Relaxed structures from a DFT study of an O vacancy in amorphous InGaZnO4 (cooled at 270 K/ps)

They can include metastable forms and reference structures, such as a clean host or a free molecule. Learned potentials proposed many of the starting structures, and made any amorphous part.

A periodic cell (Ga24In24O95Zn24, charge +2), relaxed in r2SCAN:
167
Lattice="13.0612 0 0 0 13.0612 0 0 0 13.0612" pbc="T T T"
In 2.05 12.189 0.009
Ga 1.005 2.377 0.146
O 2.981 5.28 0.186
In 7.045 7.274 0.343
O 10.485 12.99 0.26
O 12.442 1.568 0.532
Ga 6.858 3.966 0.509
O 10.561 10.084 0.543
Ga 11.631 11.524 0.646
O 3.338 10.795 0.722
O 8.38 8.784 0.858
O 5.475 8.464 1.136
O 7.696 12.228 1.281
In 6.849 10.281 1.524
O 5.422 3.959 1.661
In 12.583 6.199 1.669
O 1.727 2.836 1.843
O 8.17 4.084 1.791
O 11.933 8.106 1.778
In 5.677 0.114 1.995
In 3.376 4.488 2.017
O 1.973 12.88 1.982
Ga 11.559 1.002 2.101
O 11.608 4.491 2.281
In 9.988 9.041 2.27
O 11.976 12.244 2.361
O 6.818 6.731 2.485
O 4.307 1.514 2.635
O 9.895 1.607 2.647
Zn 9.841 3.718 2.624
O 5.328 11.226 2.603
Zn 8.592 0.102 2.676
O 1.283 5.475 2.665
Ga 2.533 1.387 2.757
Ga 5.039 7.617 2.789
O 3.316 8.422 2.791
O 1.136 10.268 2.806
In 3.359 10.495 2.791
Zn 6.734 4.846 2.935
Ga 12.931 9.025 3.038
In 0.226 3.697 3.231
O 8.178 10.047 3.246
O 4.176 6.046 3.378
O 12.479 1.756 3.54
In 0.811 12.157 3.538
O 6.919 0.733 3.579
Zn 7.658 8.028 3.794
O 11.415 9.798 3.834
In 2.238 7.006 3.907
O 9.517 7.782 3.925
Zn 4.92 2.558 4.145
O 3.226 3.64 4.22
O 0.315 7.667 4.163
O 5.832 8.587 4.17
O 1.789 0.933 4.417
O 9.404 12.561 4.398
Zn 11.066 11.603 4.505
O 6.226 4.034 4.621
O 9.758 3.632 4.698
O 2.944 11.409 4.67
In 9.816 1.504 4.896
Ga 10.467 8.748 5.184
In 8.082 10.899 5.163
O 12.669 12.557 5.204
O 0.138 3.559 5.332
In 4.634 5.285 5.336
Ga 6.56 0.617 5.39
Ga 0.019 1.477 5.395
Zn 7.966 3.758 5.508
O 4.828 1.212 5.614
O 2.51 5.905 5.755
O 2.338 8.547 5.851
O 9.999 10.399 5.929
In 3.056 0.186 6.031
O 7.976 1.731 5.985
Zn 11.314 3.816 6.047
Zn 0.085 8.136 6.024
Ga 5.743 8.619 5.999
In 2.137 3.758 6.1
O 11.318 7.492 6.117
Ga 2.973 10.228 6.129
O 11.367 1.756 6.343
O 7.541 9.064 6.293
O 6.796 12.071 6.28
O 5.447 6.869 6.443
O 4.704 9.964 6.734
O 1.503 1.659 6.801
Zn 0.06 11.639 6.864
O 4.165 4.057 7.035
O 12.679 9.773 7.003
Ga 2.486 7.204 7.106
O 2.02 11.567 7.075
O 7.692 4.553 7.233
Zn 10.56 6.626 7.528
O 10.664 4.748 7.568
Zn 5.998 3.837 7.741
Zn 10.333 11.262 7.687
O 0.741 7.179 7.842
Zn 5.648 11.36 7.757
Zn 8.007 1.366 7.956
Ga 8.146 8.743 8.044
O 4.163 12.741 8.049
O 11.879 12.365 8.133
O 1.491 4.124 8.152
O 6.258 2.025 8.308
O 9.193 12.955 8.314
Ga 9.075 4.352 8.406
Zn 5.593 6.761 8.397
O 3.579 6.734 8.476
O 9.153 7.293 8.548
In 10.964 1.23 8.599
Ga 1.242 2.139 8.628
O 9.049 10.193 8.658
Ga 4.701 1.296 8.781
In 0.328 9.121 8.779
O 2.466 9.353 8.849
O 6.531 8.361 8.894
O 9.278 2.572 8.991
Zn 0.428 5.561 8.953
In 3.374 4.599 9.065
O 12.567 2.514 9.176
In 2.519 11.532 9.166
O 3.213 2.411 9.283
O 5.463 4.994 9.358
O 1.465 0.421 9.482
O 6.224 11.019 9.696
In 8.312 11.757 9.827
Zn 12.813 12.552 9.946
O 8.576 4.955 10.133
O 0.622 10.853 10.078
O 12.002 5.585 10.152
In 2.933 7.798 10.211
O 2.065 5.814 10.447
Zn 8.948 6.893 10.439
O 11.301 0.363 10.622
O 5.018 0.895 10.576
Ga 6.321 9.146 10.619
Zn 12.14 3.687 10.727
O 12.732 8.485 10.684
Zn 2.891 1.066 10.812
Zn 6.684 4.914 10.761
Zn 8.972 3.118 10.947
O 4.768 8.183 11.097
O 3.174 11.906 11.142
O 7.842 0.254 11.227
Ga 11.956 6.956 11.391
O 7.726 8.156 11.436
O 8.977 10.793 11.541
In 5.229 11.96 11.465
Ga 0.624 9.781 11.636
Ga 6.443 1.341 11.727
O 10.64 2.938 11.787
O 10.258 7.568 11.776
O 7.154 3.001 11.941
O 0.714 3.647 11.941
O 2.149 8.805 11.93
Ga 11.178 1.248 12.189
Ga 1.555 5.306 12.184
Ga 9.355 9.172 12.275
O 5.976 10.253 12.322
O 2.099 1.115 12.506
O 6.772 5.5 12.543
O 0.038 6.319 12.718
Zn 8.724 12.309 12.723
In 4.048 9.162 12.821
O 0.175 11.156 12.811
O 5.516 0.393 13.012

A periodic cell (Ga24In24O95Zn24, charge +2), relaxed in r2SCAN:
167
Lattice="13.0612 0 0 0 13.0612 0 0 0 13.0612" pbc="T T T"
Ga 0.985 2.369 0.137
O 2.968 5.237 0.185
O 10.481 12.965 0.258
In 7.093 7.222 0.438
O 12.428 1.548 0.514
Ga 6.828 3.94 0.54
O 10.584 10.07 0.542
Ga 11.647 11.52 0.645
O 3.386 10.793 0.695
O 8.399 8.786 0.907
O 5.556 8.535 1.168
O 7.705 12.163 1.313
O 5.416 3.949 1.73
In 12.611 6.194 1.651
In 6.903 10.246 1.736
O 1.692 2.829 1.839
O 8.172 4.117 1.79
O 11.959 8.096 1.802
In 5.666 0.092 1.932
In 3.358 4.506 2.038
O 1.988 12.844 1.971
Ga 11.557 1 2.091
O 11.618 4.496 2.254
In 10.028 9.017 2.287
O 11.978 12.243 2.365
O 4.294 1.509 2.539
O 6.835 6.743 2.546
O 9.891 1.623 2.615
Zn 9.848 3.734 2.609
Zn 8.588 0.132 2.659
Ga 2.525 1.375 2.718
O 1.296 5.492 2.677
O 5.329 11.242 2.658
Ga 5.064 7.656 2.817
O 3.339 8.443 2.76
O 1.136 10.26 2.792
In 3.347 10.523 2.764
Zn 6.758 4.852 2.962
Ga 12.945 9.016 3.07
In 0.22 3.702 3.228
O 8.257 10.031 3.344
O 4.194 6.085 3.393
O 6.909 0.821 3.478
O 12.44 1.771 3.547
In 0.823 12.151 3.543
O 11.426 9.797 3.849
In 2.262 7.037 3.918
Zn 7.699 8.005 3.882
Zn 4.934 2.591 4.027
O 9.553 7.761 3.955
O 3.235 3.663 4.187
O 0.328 7.665 4.203
O 5.88 8.624 4.189
O 1.779 0.958 4.386
O 9.409 12.587 4.384
Zn 11.067 11.621 4.471
O 6.234 4.052 4.636
O 2.91 11.437 4.639
O 9.775 3.66 4.684
In 9.84 1.531 4.869
Ga 10.481 8.764 5.212
In 8.12 10.939 5.227
O 12.667 12.57 5.191
Ga 6.555 0.689 5.291
O 0.136 3.584 5.323
In 4.652 5.305 5.345
Ga 0.015 1.491 5.387
O 4.816 1.248 5.505
Zn 7.987 3.783 5.511
O 2.528 5.916 5.754
O 2.419 8.548 5.825
O 7.983 1.759 5.932
O 10.03 10.42 5.948
In 3.054 0.232 6.006
Ga 5.74 8.682 6.022
In 2.142 3.776 6.079
Zn 11.315 3.841 6.059
Zn 0.057 8.068 6.06
Ga 2.974 10.255 6.096
O 11.275 7.49 6.173
O 6.782 12.151 6.177
O 11.37 1.777 6.337
O 7.529 9.12 6.379
O 5.45 6.921 6.45
O 4.709 10.053 6.705
O 1.492 1.682 6.778
Zn 0.048 11.626 6.836
O 4.167 4.073 7.03
O 12.701 9.754 6.982
O 2.004 11.565 7.048
Ga 2.515 7.223 7.101
O 7.694 4.576 7.234
O 10.633 4.759 7.58
Zn 10.445 6.635 7.551
Zn 6.005 3.846 7.736
Zn 10.354 11.26 7.713
Zn 5.635 11.527 7.656
O 0.763 7.183 7.828
Zn 7.992 1.335 7.897
O 4.08 12.849 7.979
O 1.481 4.139 8.127
Ga 8.115 8.799 8.139
O 11.898 12.369 8.12
O 6.252 2.021 8.248
O 9.211 12.955 8.259
Ga 9.055 4.323 8.427
Zn 5.597 6.754 8.393
O 3.586 6.738 8.483
In 10.957 1.23 8.576
Ga 1.223 2.166 8.609
O 9.061 7.292 8.605
O 9.098 10.2 8.726
Ga 4.69 1.341 8.778
In 0.352 9.13 8.768
Zn 0.408 5.557 8.935
O 2.489 9.35 8.873
O 9.249 2.541 8.97
O 6.462 8.415 8.968
In 3.372 4.608 9.058
In 2.491 11.565 9.124
O 12.543 2.534 9.158
O 3.19 2.444 9.28
O 5.477 4.996 9.36
O 1.442 0.455 9.468
O 6.274 11.468 9.475
In 8.326 11.815 9.829
Zn 12.81 12.572 9.935
O 11.989 5.595 10.147
O 0.614 10.867 10.056
O 8.561 4.9 10.164
In 2.914 7.765 10.232
O 2.039 5.792 10.434
Zn 8.996 6.806 10.494
O 11.278 0.348 10.605
O 5.002 0.974 10.576
Zn 12.099 3.688 10.72
O 12.758 8.49 10.671
Zn 2.873 1.099 10.803
Zn 6.662 4.906 10.806
Ga 6.252 8.802 10.761
Zn 8.917 3 10.941
O 3.147 11.954 11.087
O 7.996 0.385 11.241
O 4.726 7.823 11.25
In 5.214 11.937 11.261
Ga 11.979 6.969 11.384
O 7.746 8.005 11.528
Ga 0.633 9.803 11.617
O 8.851 10.76 11.572
Ga 6.463 1.299 11.715
O 10.609 2.915 11.772
O 10.286 7.583 11.789
O 0.68 3.636 11.932
O 2.16 8.833 11.921
O 7.107 2.986 11.975
O 5.81 10.13 12.004
Ga 11.149 1.227 12.176
Ga 1.552 5.275 12.171
Ga 9.356 9.172 12.303
O 2.111 1.124 12.516
O 6.714 5.481 12.597
O 0.061 6.327 12.707
Zn 8.705 12.301 12.736
In 4.049 9.102 12.842
O 0.191 11.169 12.802
O 5.58 0.231 12.931
In 2.087 12.186 13.044

A periodic cell (Ga24In24O95Zn24, charge +2), relaxed in HSE06:
167
Lattice="13.0612 0 0 0 13.0612 0 0 0 13.0612" pbc="T T T"
Ga 0.983 2.364 0.146
O 2.948 5.24 0.207
O 10.488 12.951 0.242
In 7.077 7.236 0.438
O 12.419 1.557 0.518
Ga 6.832 3.949 0.531
O 10.589 10.06 0.551
Ga 11.649 11.514 0.643
O 3.343 10.774 0.708
O 8.397 8.783 0.917
O 5.551 8.55 1.166
O 7.707 12.143 1.321
In 12.612 6.189 1.645
O 5.405 3.955 1.699
O 1.696 2.833 1.841
O 8.162 4.103 1.792
O 11.963 8.08 1.825
In 6.907 10.245 1.775
In 5.659 0.088 1.93
In 3.364 4.51 2.039
O 1.963 12.862 1.962
Ga 11.574 1.003 2.099
O 11.624 4.504 2.262
In 10.035 9.004 2.28
O 11.984 12.247 2.356
O 4.291 1.499 2.543
O 6.817 6.741 2.531
O 9.91 1.612 2.629
Zn 9.847 3.731 2.61
O 5.309 11.24 2.627
Zn 8.588 0.131 2.663
Ga 2.523 1.376 2.718
O 1.281 5.502 2.686
Ga 5.058 7.657 2.817
O 3.34 8.441 2.794
O 1.131 10.266 2.807
In 3.34 10.509 2.77
Zn 6.732 4.842 2.943
Ga 12.946 9.018 3.077
In 0.225 3.711 3.226
O 4.188 6.084 3.392
O 8.261 10.025 3.358
O 6.901 0.799 3.47
O 12.477 1.775 3.533
In 0.829 12.156 3.535
O 11.418 9.798 3.836
In 2.256 7.031 3.921
O 9.557 7.764 3.942
Zn 7.701 7.984 3.862
Zn 4.906 2.58 4.051
O 3.226 3.67 4.187
O 0.35 7.693 4.221
O 5.889 8.616 4.183
O 1.793 0.944 4.387
O 9.411 12.588 4.391
Zn 11.072 11.625 4.463
O 6.216 4.059 4.629
O 2.919 11.428 4.64
O 9.758 3.643 4.683
In 9.83 1.525 4.875
Ga 10.477 8.773 5.194
In 8.134 10.928 5.232
O 12.681 12.565 5.18
Ga 6.555 0.668 5.279
O 0.144 3.586 5.312
In 4.646 5.31 5.341
Ga 0.019 1.493 5.375
O 4.816 1.219 5.501
Zn 7.967 3.768 5.508
O 2.529 5.92 5.749
O 2.424 8.552 5.849
O 7.975 1.742 5.926
O 10.034 10.422 5.945
In 3.05 0.226 6.007
Ga 5.745 8.683 6.011
In 2.138 3.787 6.076
Zn 11.307 3.83 6.051
Zn 0.055 8.083 6.077
Ga 2.982 10.256 6.098
O 11.271 7.517 6.168
O 6.79 12.134 6.158
O 11.371 1.773 6.313
O 5.435 6.926 6.44
O 7.529 9.115 6.381
O 4.717 10.05 6.697
O 1.498 1.689 6.765
Zn 0.052 11.63 6.838
O 4.161 4.086 7.019
O 12.714 9.76 7.018
Ga 2.517 7.218 7.1
O 2.017 11.563 7.054
O 7.684 4.557 7.233
Zn 10.425 6.638 7.519
O 10.611 4.767 7.559
Zn 5.634 11.533 7.645
Zn 5.993 3.835 7.749
Zn 10.345 11.267 7.72
O 0.774 7.19 7.836
Zn 7.996 1.345 7.899
O 4.075 12.854 7.981
O 1.491 4.139 8.122
Ga 8.108 8.803 8.141
O 11.893 12.384 8.113
O 6.244 2.011 8.251
O 9.213 12.965 8.291
Ga 9.049 4.322 8.419
Zn 5.582 6.758 8.381
O 3.576 6.737 8.489
In 10.959 1.23 8.593
Ga 1.229 2.163 8.595
O 9.064 7.307 8.599
O 9.074 10.214 8.718
Ga 4.688 1.335 8.79
In 0.381 9.131 8.78
Zn 0.429 5.567 8.941
O 2.501 9.355 8.911
O 9.26 2.549 8.968
In 3.372 4.606 9.049
O 6.464 8.409 8.978
O 12.551 2.528 9.146
In 2.493 11.567 9.13
O 3.193 2.45 9.277
O 5.464 4.998 9.361
O 1.454 0.457 9.456
O 6.275 11.518 9.465
In 8.318 11.813 9.838
Zn 12.82 12.573 9.919
O 0.623 10.869 10.06
O 8.551 4.907 10.151
O 12.014 5.594 10.158
In 2.926 7.758 10.244
O 2.059 5.788 10.443
Zn 8.999 6.818 10.486
O 11.306 0.367 10.606
O 4.999 0.989 10.59
Zn 12.113 3.682 10.723
O 12.776 8.491 10.672
Zn 2.866 1.101 10.805
Zn 6.652 4.907 10.808
Ga 6.245 8.781 10.766
Zn 8.928 3.034 10.943
O 3.153 11.958 11.087
In 5.214 11.952 11.244
O 7.979 0.364 11.254
O 4.722 7.813 11.267
Ga 11.988 6.974 11.381
O 7.741 8.005 11.54
Ga 0.649 9.804 11.616
O 8.858 10.75 11.567
Ga 6.465 1.298 11.725
O 10.614 2.909 11.769
O 10.294 7.594 11.774
O 0.687 3.635 11.948
O 2.173 8.834 11.918
O 7.107 2.984 11.978
O 5.774 10.134 11.956
Ga 11.15 1.224 12.181
Ga 1.552 5.274 12.174
Ga 9.357 9.169 12.311
O 2.088 1.111 12.511
O 6.738 5.492 12.598
O 0.058 6.324 12.71
Zn 8.703 12.283 12.741
In 4.054 9.126 12.831
O 0.196 11.161 12.803
O 5.589 0.221 12.934
In 2.081 12.185 13.05

A periodic cell (Ga24In24O95Zn24, charge +2), relaxed in r2SCAN:
167
Lattice="13.0612 0 0 0 13.0612 0 0 0 13.0612" pbc="T T T"
Ga 1.057 2.406 0.123
In 3.543 8.459 0.159
O 2.947 6 0.296
In 7.068 7.269 0.333
O 10.546 13.032 0.285
O 12.472 1.663 0.534
Ga 6.838 3.953 0.484
O 3.335 10.553 0.514
O 10.564 10.111 0.589
Ga 11.655 11.532 0.65
O 8.403 8.777 0.86
O 5.48 8.431 1.075
O 7.755 12.264 1.275
In 6.839 10.304 1.396
O 5.346 4.104 1.58
In 12.54 6.211 1.661
O 1.849 2.873 1.792
O 8.116 4.005 1.807
O 11.901 8.113 1.819
In 5.763 0.141 2.008
In 3.348 4.673 1.963
O 2.189 12.776 1.966
Ga 11.596 1.02 2.084
O 11.611 4.492 2.296
In 9.96 9.08 2.301
O 12.077 12.28 2.331
O 6.846 6.753 2.513
O 3.273 8.404 2.487
O 5.318 11.242 2.483
O 4.404 1.567 2.62
Zn 9.83 3.705 2.626
O 1.298 5.494 2.625
In 3.36 10.557 2.636
Zn 8.66 0.077 2.685
Ga 2.633 1.376 2.686
O 9.941 1.611 2.674
Ga 5.086 7.648 2.757
O 1.138 10.267 2.771
Zn 6.723 4.865 2.919
Ga 12.912 9.05 3.05
In 0.274 3.704 3.2
O 8.126 10.082 3.233
O 4.17 6.137 3.396
O 12.564 1.768 3.499
In 0.881 12.177 3.52
O 6.989 0.695 3.612
Zn 7.623 8.106 3.806
In 2.26 7.077 3.887
O 11.415 9.828 3.866
O 9.483 7.84 3.963
Zn 4.895 2.602 4.169
O 3.244 3.716 4.228
O 0.328 7.678 4.157
O 5.753 8.649 4.157
O 1.857 0.956 4.347
O 9.446 12.564 4.421
O 6.226 4.064 4.606
O 2.97 11.414 4.576
Zn 11.105 11.621 4.576
O 9.742 3.644 4.695
In 9.802 1.515 4.918
Ga 10.453 8.783 5.218
In 8.074 10.919 5.167
O 12.721 12.59 5.184
O 0.138 3.59 5.305
In 4.63 5.306 5.338
Ga 6.571 0.63 5.409
Ga 0.029 1.505 5.373
Zn 7.956 3.778 5.516
O 4.843 1.238 5.604
O 2.508 5.932 5.737
O 2.484 8.538 5.735
In 3.071 0.212 6.003
O 7.975 1.749 6.019
Zn 11.313 3.838 6.031
Zn 0.048 8.055 6.017
Ga 5.706 8.646 5.992
Ga 2.998 10.259 6.041
O 9.987 10.425 5.964
In 2.133 3.796 6.087
O 11.271 7.493 6.139
O 11.384 1.775 6.332
O 7.5 9.079 6.308
O 6.802 12.087 6.306
O 5.469 6.885 6.433
O 4.7 10.008 6.728
O 1.51 1.684 6.76
Zn 0.055 11.644 6.848
O 12.747 9.76 6.916
O 4.173 4.074 7.038
O 2.029 11.579 6.997
Ga 2.531 7.251 7.068
O 7.684 4.545 7.253
Zn 10.437 6.635 7.514
O 10.643 4.763 7.553
Zn 10.257 11.302 7.731
Zn 5.992 3.816 7.751
O 0.775 7.199 7.787
Zn 5.651 11.365 7.796
Zn 8.005 1.346 7.988
O 4.151 12.76 8.015
O 1.504 4.141 8.142
Ga 8.046 8.762 8.091
O 11.868 12.352 8.119
O 6.262 2.02 8.358
Ga 9.078 4.325 8.415
Zn 5.621 6.748 8.385
O 9.189 12.952 8.376
O 3.604 6.758 8.45
In 10.985 1.231 8.628
Ga 1.269 2.143 8.61
O 9.058 7.298 8.561
In 0.322 9.128 8.729
O 8.958 10.215 8.662
Ga 4.707 1.272 8.825
O 2.473 9.363 8.779
Zn 0.461 5.596 8.927
O 9.298 2.554 8.996
O 6.448 8.374 8.984
In 3.381 4.613 9.061
In 2.535 11.537 9.095
O 12.61 2.523 9.209
O 3.215 2.411 9.3
O 1.473 0.405 9.418
O 5.466 4.997 9.37
O 6.153 11.036 9.731
In 8.236 11.742 9.887
Zn 12.837 12.537 9.927
O 0.643 10.838 10.036
O 8.596 4.92 10.144
O 12.056 5.592 10.142
In 3.016 7.877 10.165
O 2.121 5.871 10.435
Zn 8.906 6.873 10.455
O 11.362 0.375 10.634
O 5.004 0.805 10.597
O 12.567 8.542 10.585
Zn 2.883 1.014 10.806
Zn 12.216 3.722 10.752
Zn 6.707 4.856 10.751
Ga 6.267 9.149 10.754
Zn 8.973 3.057 10.962
O 3.115 11.922 11.097
O 7.947 0.319 11.241
O 4.67 8.302 11.31
Ga 11.916 6.981 11.35
O 7.725 8.14 11.451
O 9.164 10.824 11.513
Ga 0.53 9.753 11.578
In 5.095 11.8 11.626
Ga 6.437 1.249 11.717
O 10.684 2.958 11.762
O 10.226 7.549 11.793
O 7.111 2.954 11.94
O 1.927 8.606 11.877
O 0.875 3.793 12.023
Ga 11.228 1.273 12.189
Ga 1.59 5.536 12.195
Ga 9.362 9.183 12.275
O 6.347 10.366 12.316
O 2.03 1.05 12.482
O 6.836 5.488 12.523
O 13.043 6.384 12.71
Zn 8.788 12.306 12.718
O 0.164 11.128 12.775
O 5.497 0.344 13.028
In 2.067 12.089 13.034

A periodic cell (Ga24In24O95Zn24, charge +2), relaxed in HSE06:
167
Lattice="13.0612 0 0 0 13.0612 0 0 0 13.0612" pbc="T T T"
In 2.058 12.197 0.006
Ga 1.008 2.382 0.148
O 2.969 5.292 0.199
O 10.492 12.989 0.233
In 7.028 7.301 0.334
O 12.436 1.589 0.526
Ga 6.866 3.99 0.497
O 10.571 10.084 0.544
Ga 11.635 11.531 0.631
O 3.282 10.772 0.74
O 8.377 8.794 0.857
O 5.464 8.48 1.128
O 7.698 12.225 1.28
In 6.852 10.293 1.534
O 5.416 3.971 1.627
In 12.585 6.204 1.652
O 1.733 2.854 1.838
O 8.164 4.089 1.786
O 11.942 8.101 1.799
In 5.667 0.12 1.991
In 3.386 4.501 2.008
O 1.95 12.911 1.963
Ga 11.574 1.017 2.097
O 11.617 4.508 2.278
In 9.995 9.044 2.257
O 11.98 12.262 2.34
O 6.803 6.739 2.462
O 4.303 1.517 2.635
O 9.912 1.61 2.648
Zn 9.842 3.731 2.617
O 5.308 11.233 2.559
Zn 8.589 0.117 2.671
Ga 2.53 1.4 2.75
O 1.266 5.497 2.668
Ga 5.034 7.627 2.784
O 3.319 8.429 2.83
O 1.134 10.286 2.838
In 3.353 10.491 2.801
Zn 6.714 4.849 2.914
Ga 12.933 9.036 3.047
In 0.231 3.717 3.223
O 8.177 10.054 3.244
O 4.172 6.051 3.369
O 12.513 1.77 3.519
In 0.803 12.181 3.512
O 6.909 0.728 3.564
Zn 7.661 8.026 3.759
O 11.406 9.813 3.813
In 2.232 7.007 3.904
O 9.521 7.8 3.904
Zn 4.896 2.56 4.16
O 3.217 3.656 4.219
O 0.337 7.703 4.182
O 5.843 8.584 4.161
O 1.798 0.927 4.409
O 9.406 12.575 4.394
Zn 11.069 11.617 4.499
O 6.212 4.051 4.609
O 9.745 3.626 4.689
O 2.977 11.413 4.674
In 9.81 1.509 4.89
Ga 10.465 8.768 5.16
In 8.095 10.898 5.154
O 12.683 12.563 5.187
O 0.148 3.569 5.314
In 4.631 5.3 5.327
Ga 6.562 0.609 5.373
Ga 0.026 1.489 5.377
Zn 7.95 3.755 5.499
O 4.829 1.194 5.605
O 2.514 5.923 5.746
O 2.343 8.569 5.877
O 10.004 10.414 5.916
In 3.056 0.187 6.016
O 7.972 1.724 5.971
Zn 11.309 3.815 6.032
Zn 0.088 8.165 6.041
Ga 5.755 8.626 5.984
In 2.135 3.779 6.093
O 11.316 7.532 6.107
Ga 2.991 10.241 6.131
O 11.37 1.762 6.311
O 7.548 9.071 6.289
O 6.807 12.065 6.253
O 5.438 6.882 6.428
O 4.719 9.964 6.726
O 1.514 1.676 6.782
Zn 0.075 11.655 6.859
O 4.163 4.08 7.019
O 12.689 9.795 7.038
Ga 2.492 7.214 7.102
O 2.041 11.581 7.077
O 7.685 4.542 7.227
O 10.644 4.765 7.54
Zn 10.54 6.639 7.488
Zn 5.99 3.835 7.749
Zn 10.339 11.273 7.686
Zn 5.654 11.368 7.741
O 0.757 7.201 7.848
Zn 8.016 1.383 7.949
Ga 8.146 8.757 8.04
O 1.506 4.137 8.142
O 11.881 12.392 8.117
O 4.175 12.746 8.061
O 6.254 2.021 8.303
O 9.194 12.972 8.345
Ga 9.072 4.359 8.391
Zn 5.586 6.777 8.381
O 3.576 6.747 8.477
O 9.159 7.315 8.536
In 10.97 1.238 8.61
Ga 1.257 2.144 8.609
O 9.042 10.212 8.643
Ga 4.702 1.301 8.788
In 0.364 9.139 8.789
O 6.544 8.362 8.9
O 2.485 9.373 8.879
O 9.293 2.587 8.981
In 3.38 4.61 9.05
Zn 0.456 5.585 8.954
O 12.584 2.514 9.159
In 2.537 11.546 9.173
O 3.221 2.428 9.273
O 5.456 5.006 9.355
O 1.491 0.432 9.469
O 6.24 11.023 9.693
In 8.318 11.755 9.829
Zn 12.833 12.567 9.922
O 8.569 4.971 10.113
O 0.642 10.87 10.08
O 12.034 5.595 10.156
In 2.953 7.806 10.217
Zn 8.958 6.914 10.426
O 2.094 5.823 10.451
O 11.333 0.388 10.616
O 5.015 0.922 10.587
Ga 6.325 9.159 10.616
Zn 12.162 3.692 10.721
O 12.752 8.502 10.68
Zn 2.899 1.079 10.814
Zn 6.68 4.932 10.758
Zn 8.987 3.163 10.941
O 4.774 8.204 11.1
O 3.204 11.91 11.145
O 7.787 0.216 11.235
Ga 11.972 6.973 11.38
O 7.729 8.173 11.44
In 5.26 11.985 11.445
O 8.999 10.794 11.53
Ga 0.647 9.794 11.632
Ga 6.439 1.358 11.742
O 10.65 2.941 11.771
O 10.273 7.587 11.757
O 7.163 3.009 11.943
O 0.726 3.657 11.95
O 2.166 8.814 11.921
Ga 11.185 1.256 12.184
Ga 1.562 5.315 12.179
Ga 9.358 9.177 12.274
O 5.966 10.277 12.315
O 2.079 1.112 12.495
O 6.795 5.524 12.537
O 0.042 6.327 12.713
Zn 8.723 12.302 12.719
In 4.059 9.203 12.806
O 0.185 11.162 12.808
O 5.517 0.402 13.016
